Relaxed structures from a DFT study of the reaction O-SiH2(NEt2)* + H2O + H2O → O-SiH2(OH)* + HNEt2 + H2O (co-reactant's ligand exchange; following O-H* + SiH2(NEt2)2 → O-SiH2(NEt2)* + HNEt2; the grafted Si is bonded to one O of the surface) on α-cristobalite SiO2(101) with 4.9 single silanols per nm²

They can include metastable forms and reference structures, such as a clean host or a free molecule. Learned potentials proposed many of the starting structures, and made any amorphous part.

A slab (C4H31NO66Si33), relaxed in r2SCAN+rVV10 with the first 40 atoms held:
135
Lattice="12.8567 0 0 -2.0524 12.6918 0 0 0 27.5" pbc="T T F"
H 7.08 2.814 6
H 3.353 5.987 6
H -0.375 9.16 6
H 8.755 12.333 6
H 1.73 0.184 6.474
H 10.859 3.357 6.474
H 7.132 6.53 6.474
H 3.405 9.703 6.474
O 5.86 1.102 7.332
O 2.133 4.275 7.332
O 11.262 7.448 7.332
O 7.535 10.621 7.332
Si 6.589 2.542 7.355
Si 2.862 5.715 7.355
Si -0.866 8.888 7.355
Si 8.264 12.061 7.355
Si 2.254 0.294 7.843
O 9.266 0.518 7.774
Si 11.383 3.467 7.843
O 5.539 3.691 7.774
Si 7.656 6.64 7.843
O 1.812 6.864 7.774
Si 3.929 9.813 7.843
O 10.942 10.037 7.774
O 0 2.816 7.898
O 9.129 5.989 7.898
O 5.402 9.162 7.898
O 1.675 12.335 7.898
Si 5.232 0.017 8.345
O 2.383 1.84 8.29
Si 1.505 3.19 8.345
O 11.512 5.013 8.29
Si 10.634 6.363 8.345
O 7.785 8.186 8.29
Si 6.907 9.536 8.345
O 4.058 11.358 8.29
O 7.806 2.577 8.414
O 4.078 5.75 8.414
O 0.351 8.923 8.414
O 9.48 12.096 8.414
Si 9.107 1.717 8.844
O 10.405 2.678 8.863
Si 5.378 4.889 8.854
O 6.678 5.848 8.865
Si 1.652 8.069 8.861
O 2.957 9.019 8.863
Si 10.776 11.238 8.853
O -0.774 12.19 8.865
O 5.285 0.662 9.819
O 1.549 3.835 9.822
O 10.625 7.007 9.827
O 6.887 10.193 9.814
O 8.935 1.101 10.325
O 5.204 4.281 10.344
O 1.474 7.545 10.384
O 10.547 10.678 10.351
O 0.081 2.179 11.223
O 1.809 11.661 11.215
Si 4.612 0.401 11.255
Si 0.879 3.587 11.262
O 9.154 5.421 11.308
Si 9.982 6.814 11.293
O 5.517 8.56 11.342
Si 6.275 9.989 11.288
O 3.567 1.597 11.559
O -0.127 4.805 11.59
O 5.25 11.186 11.645
O 9.004 8.041 11.659
Si 9.429 1.367 11.841
Si 5.665 4.494 11.882
Si 1.952 7.734 11.925
Si 11.093 10.885 11.863
O -0.295 10.248 12
O 10.89 0.747 12.124
O 9.563 2.95 12.116
O 7.141 3.897 12.166
O 5.763 6.06 12.232
O 3.428 7.125 12.153
O -1.626 12.452 12.238
O 7.498 10.087 12.333
O 5.757 0.465 12.398
Si 12.436 1.128 12.358
O 2.033 3.578 12.398
Si 8.693 4.283 12.363
O 11.179 6.797 12.38
Si 4.989 7.468 12.416
O 2.045 9.285 12.381
Si 1.217 10.68 12.373
Si 3.35 2.693 12.731
Si -0.369 5.923 12.737
O 8.36 0.659 12.821
O 4.615 3.703 12.836
Si 8.77 9.196 12.778
Si 5.051 12.335 12.766
O 0.909 6.907 12.856
O 10.087 10.124 12.879
O -0.199 1.814 13.823
O 1.299 11.491 13.767
O 8.969 4.801 13.889
O 5.334 8.068 13.878
H 3.226 0.959 14.117
O 3.044 1.912 14.129
H 9.904 4.907 14.124
O -0.744 5.174 14.139
H 0.703 1.763 14.167
O 8.392 8.562 14.23
O 4.867 11.654 14.214
H -0.39 4.287 14.272
H 7.426 8.484 14.306
H 1.919 11.226 14.533
H 5.203 7.454 14.657
H 1.103 8.973 15.029
H 3.641 9.27 14.993
H 8.143 5.664 15.279
H 8.275 7.111 15.7
H 2.019 7.611 15.667
Si 4.262 11.89 15.708
H 4.834 5.6 15.786
C 1.764 8.657 15.838
H 5.92 0.612 15.912
O 5.201 6.475 15.943
C 3.04 9.481 15.88
N 2.804 10.948 15.891
H 6.181 6.343 16.038
O 7.868 6.28 15.98
H 3.643 9.178 16.745
H 0.878 10.978 16.713
H 5.311 11.471 16.667
H 1.209 8.712 16.775
H 1.738 12.5 16.778
C 1.855 11.422 16.921
C 2.271 11.133 18.356
H 2.367 10.062 18.539
H 3.228 11.602 18.595
H 1.523 11.523 19.048

A slab (C4H31NO66Si33), relaxed in r2SCAN+rVV10 with the first 40 atoms held:
135
Lattice="12.8567 0 0 -2.0524 12.6918 0 0 0 27.5" pbc="T T F"
H 7.08 2.814 6
H 3.353 5.987 6
H -0.375 9.16 6
H 8.755 12.333 6
H 1.73 0.184 6.474
H 10.859 3.357 6.474
H 7.132 6.53 6.474
H 3.405 9.703 6.474
O 5.86 1.102 7.332
O 2.133 4.275 7.332
O 11.262 7.448 7.332
O 7.535 10.621 7.332
Si 6.589 2.542 7.355
Si 2.862 5.715 7.355
Si -0.866 8.888 7.355
Si 8.264 12.061 7.355
Si 2.254 0.294 7.843
O 9.266 0.518 7.774
Si 11.383 3.467 7.843
O 5.539 3.691 7.774
Si 7.656 6.64 7.843
O 1.812 6.864 7.774
Si 3.929 9.813 7.843
O 10.942 10.037 7.774
O 0 2.816 7.898
O 9.129 5.989 7.898
O 5.402 9.162 7.898
O 1.675 12.335 7.898
Si 5.232 0.017 8.345
O 2.383 1.84 8.29
Si 1.505 3.19 8.345
O 11.512 5.013 8.29
Si 10.634 6.363 8.345
O 7.785 8.186 8.29
Si 6.907 9.536 8.345
O 4.058 11.358 8.29
O 7.806 2.577 8.414
O 4.078 5.75 8.414
O 0.351 8.923 8.414
O 9.48 12.096 8.414
Si 9.105 1.719 8.849
Si 5.378 4.89 8.85
Si 10.777 11.237 8.85
O 10.408 2.674 8.865
O 6.677 5.849 8.867
Si 1.651 8.068 8.854
O 2.957 9.019 8.863
O -0.776 12.192 8.864
O 5.28 0.665 9.82
O 1.509 3.827 9.829
O 10.664 7.003 9.824
O 6.922 10.168 9.829
O 8.904 1.138 10.341
O 5.194 4.291 10.344
O 10.56 10.648 10.336
O 1.466 7.528 10.365
O 9.203 5.355 11.242
O 1.766 11.689 11.203
Si 4.617 0.402 11.261
O 0.092 2.195 11.314
Si 0.871 3.614 11.295
Si 10.005 6.763 11.273
O 5.514 8.54 11.33
Si 6.293 9.961 11.294
O 3.602 1.616 11.599
O 8.991 7.976 11.606
O 5.278 11.169 11.624
O -0.111 4.839 11.651
Si 9.418 1.355 11.861
Si 5.698 4.504 11.865
Si 1.946 7.742 11.897
Si 11.086 10.857 11.853
O -0.296 10.231 12.025
O 10.876 0.704 12.066
O 7.168 3.903 12.121
O 3.414 7.103 12.122
O 9.564 2.923 12.216
O 5.786 6.071 12.234
O -1.639 12.425 12.211
O 2.088 9.303 12.305
O 5.764 0.421 12.4
Si 12.409 1.091 12.378
O 2.075 3.623 12.381
Si 8.719 4.287 12.366
O 11.153 6.77 12.407
Si 4.961 7.45 12.385
O 7.475 9.99 12.395
Si 1.223 10.672 12.35
Si 3.371 2.736 12.736
O 8.361 0.619 12.838
Si -0.359 5.956 12.811
Si 8.779 9.103 12.752
O 10.066 10.078 12.841
Si 5.057 12.292 12.771
O 4.652 3.736 12.853
O 0.9 6.981 12.858
O 8.935 4.937 13.843
O 1.351 11.448 13.767
O 12.53 1.66 13.891
O 5.123 7.988 13.921
H 3.26 1.069 14.214
H 0.563 1.822 14.219
O 3.056 2.014 14.17
H 9.824 4.854 14.216
O -0.657 5.305 14.249
H 6.021 8.204 14.211
O 8.412 8.392 14.172
O 4.855 11.57 14.185
H 8.817 7.539 14.359
H 4.398 4.981 14.514
H 2.01 11.159 14.455
H 0.106 4.917 14.748
H 2.919 8.913 14.838
H 4.289 6.44 14.969
O 3.988 5.545 15.183
H 2.311 4.952 15.407
H 1.833 3.505 15.456
O 1.507 4.407 15.539
H 1.398 9.232 15.646
Si 4.526 11.16 15.724
C 2.485 9.264 15.778
N 2.871 10.684 15.932
H 5.437 10.049 16.066
H 0.965 11.316 16.499
H 2.199 12.56 16.533
H 2.585 7.299 16.642
H 4.737 12.344 16.585
C 2.002 11.514 16.789
C 2.903 8.313 16.892
H 3.988 8.302 17.014
H 2.455 8.571 17.849
C 2.164 11.343 18.294
H 1.817 10.37 18.636
H 3.209 11.46 18.59
H 1.579 12.104 18.815

A slab (C4H31NO66Si33), relaxed in r2SCAN+rVV10 with the first 40 atoms held:
135
Lattice="12.8567 0 0 -2.0524 12.6918 0 0 0 27.5" pbc="T T F"
H 7.08 2.814 6
H 3.353 5.987 6
H -0.375 9.16 6
H 8.755 12.333 6
H 1.73 0.184 6.474
H 10.859 3.357 6.474
H 7.132 6.53 6.474
H 3.405 9.703 6.474
O 5.86 1.102 7.332
O 2.133 4.275 7.332
O 11.262 7.448 7.332
O 7.535 10.621 7.332
Si 6.589 2.542 7.355
Si 2.862 5.715 7.355
Si -0.866 8.888 7.355
Si 8.264 12.061 7.355
Si 2.254 0.294 7.843
O 9.266 0.518 7.774
Si 11.383 3.467 7.843
O 5.539 3.691 7.774
Si 7.656 6.64 7.843
O 1.812 6.864 7.774
Si 3.929 9.813 7.843
O 10.942 10.037 7.774
O 0 2.816 7.898
O 9.129 5.989 7.898
O 5.402 9.162 7.898
O 1.675 12.335 7.898
Si 5.232 0.017 8.345
O 2.383 1.84 8.29
Si 1.505 3.19 8.345
O 11.512 5.013 8.29
Si 10.634 6.363 8.345
O 7.785 8.186 8.29
Si 6.907 9.536 8.345
O 4.058 11.358 8.29
O 7.806 2.577 8.414
O 4.078 5.75 8.414
O 0.351 8.923 8.414
O 9.48 12.096 8.414
Si 10.781 11.242 8.841
Si 9.106 1.719 8.852
O 10.406 2.678 8.864
Si 5.374 4.889 8.851
O 6.68 5.843 8.867
Si 1.648 8.067 8.854
O 2.957 9.014 8.865
O -0.774 12.195 8.864
O 5.294 0.661 9.818
O 1.55 3.84 9.82
O 10.632 6.982 9.841
O 6.93 10.139 9.845
O 5.158 4.287 10.335
O 10.585 10.668 10.335
O 8.937 1.139 10.351
O 1.408 7.531 10.359
O 0.088 2.166 11.197
O 1.862 11.612 11.201
Si 4.651 0.36 11.26
Si 0.894 3.567 11.261
O 9.217 5.344 11.333
Si 10.019 6.75 11.312
O 5.523 8.473 11.309
Si 6.3 9.89 11.313
O 3.586 1.532 11.588
O -0.117 4.769 11.625
O 9.025 7.964 11.698
O 5.294 11.103 11.661
Si -1.703 10.896 11.83
Si 9.437 1.337 11.879
Si 5.655 4.452 11.865
Si 1.954 7.683 11.876
O 7.135 3.831 12.049
O 3.418 7.023 11.973
O -0.247 10.242 12.007
O 10.914 0.724 12.108
O -1.575 12.46 12.209
Si 12.458 1.118 12.338
O 9.549 2.905 12.26
O 5.781 6.007 12.271
O 5.811 0.409 12.382
O 2.052 3.531 12.391
Si 8.654 4.241 12.379
O 11.209 6.763 12.407
Si 4.941 7.39 12.372
O 2.092 9.225 12.35
O 7.485 9.915 12.423
Si 1.285 10.631 12.365
Si 3.362 2.645 12.741
O 8.402 0.558 12.841
O 4.633 3.645 12.83
Si -0.335 5.891 12.77
Si 8.854 9.152 12.78
O 10.116 10.156 12.826
Si 5.078 12.251 12.783
O 0.939 6.881 12.853
O -0.175 1.796 13.807
O 1.417 11.415 13.77
O 8.714 4.838 13.901
O 5.051 7.988 13.861
H 0.734 1.759 14.137
O 3.032 1.881 14.143
H 3.269 0.941 14.164
O -0.661 5.18 14.198
O 4.85 11.577 14.213
H -0.368 4.269 14.309
H 9.595 4.992 14.263
O 8.75 8.54 14.299
H 5.649 7.501 14.473
H 2.019 11.065 14.516
H 7.279 5.922 14.934
H 9.464 8.806 14.883
H 3.127 8.696 14.984
H 0.621 9.179 14.97
H 7.622 7.403 15.056
O 6.954 6.745 15.33
H 1.064 7.622 15.666
Si 4.52 11.046 15.713
C 1.139 8.701 15.804
C 2.608 9.088 15.86
N 2.841 10.562 15.868
H 5.41 9.911 16.013
H 4.724 12.181 16.643
H 3.085 8.62 16.727
H 0.61 8.955 16.724
H 1.003 11.188 16.664
H 2.3 12.356 16.786
H 5.904 7.112 16.898
C 2.067 11.293 16.896
O 5.309 7.415 17.601
H 5.284 6.685 18.223
C 2.341 10.85 18.324
H 2.078 9.802 18.477
H 3.397 10.969 18.576
H 1.754 11.447 19.025

A slab (C4H31NO66Si33), relaxed in r2SCAN+rVV10 with the first 40 atoms held:
135
Lattice="12.8567 0 0 -2.0524 12.6918 0 0 0 27.5" pbc="T T F"
H 7.08 2.814 6
H 3.353 5.987 6
H -0.375 9.16 6
H 8.755 12.333 6
H 1.73 0.184 6.474
H 10.859 3.357 6.474
H 7.132 6.53 6.474
H 3.405 9.703 6.474
O 5.86 1.102 7.332
O 2.133 4.275 7.332
O 11.262 7.448 7.332
O 7.535 10.621 7.332
Si 6.589 2.542 7.355
Si 2.862 5.715 7.355
Si -0.866 8.888 7.355
Si 8.264 12.061 7.355
Si 2.254 0.294 7.843
O 9.266 0.518 7.774
Si 11.383 3.467 7.843
O 5.539 3.691 7.774
Si 7.656 6.64 7.843
O 1.812 6.864 7.774
Si 3.929 9.813 7.843
O 10.942 10.037 7.774
O 0 2.816 7.898
O 9.129 5.989 7.898
O 5.402 9.162 7.898
O 1.675 12.335 7.898
Si 5.232 0.017 8.345
O 2.383 1.84 8.29
Si 1.505 3.19 8.345
O 11.512 5.013 8.29
Si 10.634 6.363 8.345
O 7.785 8.186 8.29
Si 6.907 9.536 8.345
O 4.058 11.358 8.29
O 7.806 2.577 8.414
O 4.078 5.75 8.414
O 0.351 8.923 8.414
O 9.48 12.096 8.414
Si 9.103 1.719 8.843
Si 5.374 4.888 8.849
O 10.408 2.672 8.866
O 6.678 5.843 8.866
Si 1.654 8.07 8.855
O 2.957 9.023 8.862
Si 10.776 11.238 8.851
O -0.775 12.191 8.865
O 5.298 0.665 9.816
O 1.521 3.809 9.839
O 10.681 6.985 9.832
O 6.905 10.175 9.831
O 8.893 1.117 10.324
O 5.148 4.283 10.331
O 10.55 10.67 10.346
O 1.497 7.536 10.372
O 1.812 11.655 11.188
Si 4.633 0.383 11.251
O 0.134 2.16 11.336
Si 0.914 3.58 11.314
O 9.213 5.338 11.252
Si 10.03 6.732 11.284
O 5.576 8.473 11.307
Si 6.31 9.916 11.308
O 3.589 1.572 11.574
O 9.028 7.951 11.619
O -0.083 4.792 11.682
O 5.271 11.086 11.713
Si 9.423 1.328 11.833
Si 5.694 4.45 11.843
Si 1.997 7.745 11.901
Si 11.101 10.842 11.858
O 10.887 0.678 12.02
O 7.172 3.827 11.993
O -0.277 10.217 11.974
O 3.46 7.109 12.139
O 9.575 2.892 12.196
O 5.809 6.007 12.236
Si 8.699 4.245 12.334
O 2.101 9.299 12.341
Si 1.232 10.667 12.343
O -1.631 12.402 12.271
O 5.789 0.418 12.385
Si 12.407 1.064 12.376
O 2.109 3.586 12.411
O 11.186 6.725 12.415
Si 5.022 7.408 12.401
O 7.514 9.964 12.386
Si 3.401 2.67 12.748
O 8.394 0.575 12.822
O 4.702 3.638 12.843
Si -0.31 5.946 12.801
O 0.946 6.962 12.844
Si 8.809 9.076 12.761
Si 5.067 12.276 12.79
O 10.101 10.047 12.853
O 1.306 11.47 13.743
O 8.855 4.862 13.826
O 12.438 1.662 13.897
O 5.244 7.981 13.902
H 3.231 0.936 14.124
O 3.115 1.899 14.153
H 6.158 8.124 14.185
O 8.445 8.363 14.179
H 0.452 1.798 14.289
O -0.542 5.319 14.277
O 4.847 11.663 14.266
H 9.445 4.313 14.415
H 8.857 7.512 14.366
H 1.901 11.174 14.513
H 6.416 2.578 14.587
H 10.845 2.616 14.832
H 7.44 3.676 14.83
H 0.229 5.157 14.821
H 1.32 8.808 14.97
O 7.204 2.779 15.103
H 3.817 9.301 15.128
H 9.371 2.425 15.276
O 10.111 3.047 15.294
H 5.578 0.673 15.688
H 2.297 7.537 15.698
Si 4.119 12.01 15.685
C 1.937 8.559 15.834
N 2.769 10.925 15.9
C 3.131 9.491 15.955
H 1.304 8.574 16.723
H 0.816 10.823 16.651
H 5.145 11.853 16.742
H 1.547 12.412 16.693
H 3.681 9.267 16.879
C 1.746 11.352 16.877
C 2.126 11.145 18.336
H 2.289 10.091 18.566
H 3.036 11.691 18.592
H 1.324 11.505 18.984

A slab (C4H27NO64Si33), relaxed in r2SCAN+rVV10 with the first 40 atoms held:
129
Lattice="12.8567 0 0 -2.0524 12.6918 0 0 0 27.5" pbc="T T F"
H 7.08 2.814 6
H 3.353 5.987 6
H -0.375 9.16 6
H 8.755 12.333 6
H 1.73 0.184 6.474
H 10.859 3.357 6.474
H 7.132 6.53 6.474
H 3.405 9.703 6.474
O 5.86 1.102 7.332
O 2.133 4.275 7.332
O 11.262 7.448 7.332
O 7.535 10.621 7.332
Si 6.589 2.542 7.355
Si 2.862 5.715 7.355
Si -0.866 8.888 7.355
Si 8.264 12.061 7.355
Si 2.254 0.294 7.843
O 9.266 0.518 7.774
Si 11.383 3.467 7.843
O 5.539 3.691 7.774
Si 7.656 6.64 7.843
O 1.812 6.864 7.774
Si 3.929 9.813 7.843
O 10.942 10.037 7.774
O 0 2.816 7.898
O 9.129 5.989 7.898
O 5.402 9.162 7.898
O 1.675 12.335 7.898
Si 5.232 0.017 8.345
O 2.383 1.84 8.29
Si 1.505 3.19 8.345
O 11.512 5.013 8.29
Si 10.634 6.363 8.345
O 7.785 8.186 8.29
Si 6.907 9.536 8.345
O 4.058 11.358 8.29
O 7.806 2.577 8.414
O 4.078 5.75 8.414
O 0.351 8.923 8.414
O 9.48 12.096 8.414
Si 10.775 11.237 8.849
Si 9.108 1.721 8.851
O 10.409 2.677 8.863
Si 5.378 4.891 8.852
O 6.679 5.848 8.863
Si 1.65 8.065 8.855
O 2.953 9.02 8.865
O -0.774 12.187 8.866
O 5.253 0.637 9.835
O 1.54 3.83 9.825
O 10.674 7.012 9.819
O 6.907 10.176 9.829
O 5.195 4.297 10.343
O 10.529 10.661 10.335
O 8.94 1.152 10.352
O 1.454 7.503 10.359
O 0.137 2.124 11.236
O 9.216 5.335 11.205
Si 4.614 0.4 11.294
Si 0.888 3.559 11.269
Si 10.003 6.749 11.255
O 5.483 8.525 11.279
Si 6.275 9.937 11.293
O 1.768 11.679 11.291
O 3.599 1.611 11.63
O -0.154 4.745 11.612
O 8.983 7.947 11.599
O 5.275 11.146 11.674
Si 9.438 1.374 11.878
Si 5.688 4.518 11.871
Si 1.936 7.677 11.896
Si 11.06 10.829 11.852
O -0.327 10.176 11.975
O 10.905 0.75 12.123
O 7.162 3.907 12.11
O 3.411 7.066 12.109
O 5.802 6.086 12.221
O 9.562 2.941 12.251
O 2.031 9.233 12.332
O -1.644 12.385 12.259
O 5.784 0.43 12.408
Si 12.46 1.088 12.371
O 2.046 3.596 12.398
Si 8.704 4.303 12.351
O 11.162 6.749 12.385
Si 4.954 7.452 12.379
O 7.46 9.941 12.392
Si 1.182 10.608 12.352
Si -0.381 5.878 12.748
O 8.383 0.619 12.835
Si 3.374 2.747 12.765
O 4.647 3.741 12.835
O 0.895 6.868 12.839
Si 8.765 9.061 12.756
O 10.046 10.048 12.841
Si 5.072 12.297 12.793
O -0.162 1.768 13.835
O 8.914 5.009 13.808
O 1.291 11.345 13.8
O 5.109 8.06 13.871
H 0.745 1.723 14.171
O 3.029 2.064 14.2
H 9.815 4.965 14.16
O -0.736 5.167 14.171
H 5.993 8.297 14.176
O 8.441 8.333 14.173
O 4.889 11.631 14.247
H -0.371 4.289 14.327
H 8.683 7.404 14.257
H 3.578 1.326 14.49
H 1.281 10.793 14.586
H 3.162 9.615 14.882
H 5.244 0.299 15.499
Si 4.309 12.018 15.727
H 2.599 7.484 15.907
C 2.987 9.596 15.96
H 1.918 9.833 16.144
H 4.271 7.893 16.298
C 3.233 8.18 16.461
N 3.838 10.61 16.568
H 5.34 12.688 16.553
H 2.994 8.078 17.52
C 3.785 10.704 18.032
H 3.765 11.758 18.335
H 2.833 10.284 18.378
H 5.896 10.473 18.402
H 4.996 8.959 18.473
C 4.957 10.019 18.721
H 4.879 10.119 19.807

A slab (H18O65Si33), relaxed in r2SCAN+rVV10 with the first 40 atoms held:
116
Lattice="12.8567 0 0 -2.0524 12.6918 0 0 0 27.5" pbc="T T F"
H 7.08 2.814 6
H 3.353 5.987 6
H -0.375 9.16 6
H 8.755 12.333 6
H 1.73 0.184 6.474
H 10.859 3.357 6.474
H 7.132 6.53 6.474
H 3.405 9.703 6.474
O 5.86 1.102 7.332
O 2.133 4.275 7.332
O 11.262 7.448 7.332
O 7.535 10.621 7.332
Si 6.589 2.542 7.355
Si 2.862 5.715 7.355
Si -0.866 8.888 7.355
Si 8.264 12.061 7.355
Si 2.254 0.294 7.843
O 9.266 0.518 7.774
Si 11.383 3.467 7.843
O 5.539 3.691 7.774
Si 7.656 6.64 7.843
O 1.812 6.864 7.774
Si 3.929 9.813 7.843
O 10.942 10.037 7.774
O 0 2.816 7.898
O 9.129 5.989 7.898
O 5.402 9.162 7.898
O 1.675 12.335 7.898
Si 5.232 0.017 8.345
O 2.383 1.84 8.29
Si 1.505 3.19 8.345
O 11.512 5.013 8.29
Si 10.634 6.363 8.345
O 7.785 8.186 8.29
Si 6.907 9.536 8.345
O 4.058 11.358 8.29
O 7.806 2.577 8.414
O 4.078 5.75 8.414
O 0.351 8.923 8.414
O 9.48 12.096 8.414
Si 9.109 1.722 8.847
O 10.408 2.679 8.862
Si 5.378 4.892 8.854
O 6.678 5.85 8.864
Si 1.648 8.065 8.851
O 2.954 9.017 8.866
Si 10.777 11.237 8.853
O -0.774 12.189 8.865
O 5.263 0.624 9.841
O 1.54 3.836 9.821
O 10.67 7.015 9.817
O 6.898 10.163 9.835
O 8.943 1.148 10.344
O 1.437 7.488 10.346
O 10.547 10.671 10.347
O 5.194 4.311 10.351
O 0.139 2.128 11.226
O 9.179 5.366 11.202
Si 4.612 0.386 11.296
Si 0.885 3.565 11.264
Si 9.99 6.766 11.252
O 5.466 8.541 11.324
Si 6.268 9.951 11.304
O 1.758 11.671 11.296
O 3.598 1.605 11.612
O -0.161 4.747 11.604
O 8.984 7.978 11.591
O 5.278 11.172 11.672
Si 9.443 1.398 11.863
Si 5.678 4.515 11.884
Si 1.915 7.667 11.88
Si 11.068 10.845 11.872
O -0.32 10.202 12.018
O 10.902 0.766 12.12
O 7.155 3.914 12.125
O 3.39 7.044 12.087
O 9.572 2.969 12.211
Si 8.699 4.319 12.347
O 5.787 6.086 12.254
O 2.046 9.222 12.299
O -1.647 12.403 12.277
O 5.767 0.418 12.43
Si 12.456 1.106 12.371
O 2.049 3.602 12.387
O 11.146 6.747 12.383
Si 4.921 7.439 12.38
O 7.453 9.961 12.401
Si 1.201 10.602 12.384
Si -0.398 5.875 12.744
O 8.373 0.67 12.819
Si 3.364 2.732 12.752
O 4.636 3.729 12.839
O 0.877 6.868 12.831
Si 8.759 9.081 12.758
O 10.039 10.066 12.848
Si 5.085 12.327 12.795
O -0.176 1.807 13.827
O 8.924 5.007 13.809
O 5.026 8.041 13.899
O 1.355 11.252 13.86
H 0.725 1.759 14.176
O 3.008 2.015 14.171
H 9.826 4.958 14.155
O -0.754 5.155 14.161
O 8.41 8.34 14.163
H 3.4 1.152 14.345
H -0.403 4.269 14.306
H 8.74 7.443 14.288
H 5.918 8.147 14.257
O 4.985 11.694 14.261
H 1.906 10.726 14.473
H 3.611 9.083 14.802
O 3.286 9.868 15.272
Si 4.484 10.945 15.608
H 5.649 10.249 16.193
H 3.881 11.932 16.522

A slab (H18O65Si33), relaxed in r2SCAN+rVV10 with the first 40 atoms held:
116
Lattice="12.8567 0 0 -2.0524 12.6918 0 0 0 27.5" pbc="T T F"
H 7.08 2.814 6
H 3.353 5.987 6
H -0.375 9.16 6
H 8.755 12.333 6
H 1.73 0.184 6.474
H 10.859 3.357 6.474
H 7.132 6.53 6.474
H 3.405 9.703 6.474
O 5.86 1.102 7.332
O 2.133 4.275 7.332
O 11.262 7.448 7.332
O 7.535 10.621 7.332
Si 6.589 2.542 7.355
Si 2.862 5.715 7.355
Si -0.866 8.888 7.355
Si 8.264 12.061 7.355
Si 2.254 0.294 7.843
O 9.266 0.518 7.774
Si 11.383 3.467 7.843
O 5.539 3.691 7.774
Si 7.656 6.64 7.843
O 1.812 6.864 7.774
Si 3.929 9.813 7.843
O 10.942 10.037 7.774
O 0 2.816 7.898
O 9.129 5.989 7.898
O 5.402 9.162 7.898
O 1.675 12.335 7.898
Si 5.232 0.017 8.345
O 2.383 1.84 8.29
Si 1.505 3.19 8.345
O 11.512 5.013 8.29
Si 10.634 6.363 8.345
O 7.785 8.186 8.29
Si 6.907 9.536 8.345
O 4.058 11.358 8.29
O 7.806 2.577 8.414
O 4.078 5.75 8.414
O 0.351 8.923 8.414
O 9.48 12.096 8.414
Si 9.109 1.722 8.849
Si 1.644 8.064 8.849
Si 10.779 11.239 8.846
O 10.409 2.678 8.862
Si 5.377 4.892 8.858
O 6.679 5.849 8.863
O 2.954 9.013 8.868
O -0.772 12.19 8.866
O 5.28 0.625 9.842
O 1.552 3.841 9.817
O 10.666 7.022 9.816
O 6.907 10.127 9.849
O 1.372 7.492 10.333
O 10.557 10.666 10.339
O 8.953 1.152 10.351
O 5.201 4.316 10.358
O 0.169 2.111 11.207
O 9.225 5.345 11.209
Si 4.661 0.366 11.308
Si 0.91 3.549 11.261
Si 10.025 6.749 11.264
Si 6.315 9.927 11.336
O 1.845 11.631 11.297
O 5.536 8.522 11.451
O 3.62 1.555 11.644
O -0.147 4.713 11.62
O 9.009 7.944 11.65
O 5.327 11.158 11.675
Si 1.942 7.615 11.841
Si -1.727 10.845 11.841
Si 9.474 1.387 11.867
Si 5.694 4.512 11.892
O 3.412 6.965 11.878
O -0.264 10.183 11.956
O 10.938 0.753 12.104
O 7.177 3.907 12.104
O 9.592 2.954 12.236
O 5.788 6.065 12.307
O 2.079 9.163 12.302
Si 1.259 10.55 12.348
O -1.59 12.399 12.253
O 5.817 0.4 12.441
Si 12.493 1.091 12.354
O 2.077 3.575 12.38
Si 8.716 4.306 12.351
O 11.198 6.742 12.376
Si 4.873 7.4 12.427
O 7.539 9.994 12.4
O 8.424 0.642 12.836
Si 3.389 2.709 12.759
O 4.67 3.687 12.84
Si -0.36 5.854 12.75
O 0.934 6.818 12.83
Si 8.839 9.104 12.759
O 10.126 10.069 12.843
Si 5.13 12.303 12.803
O -0.139 1.783 13.813
O 8.922 5.006 13.81
O 1.383 11.251 13.815
O 4.69 7.893 13.937
H 0.768 1.751 14.15
O 3.017 2.018 14.189
H 9.823 4.975 14.161
O -0.734 5.154 14.173
O 8.573 8.447 14.234
H -0.379 4.273 14.336
H 8.618 7.486 14.307
O 5.006 11.641 14.268
H 3.463 1.192 14.402
H 5.297 8.473 14.436
H 1.541 10.674 14.566
H 7.179 9.246 15.058
O 6.293 9.535 15.35
Si 5.93 11.126 15.515
H 7.178 11.919 15.579
H 5.098 11.256 16.724
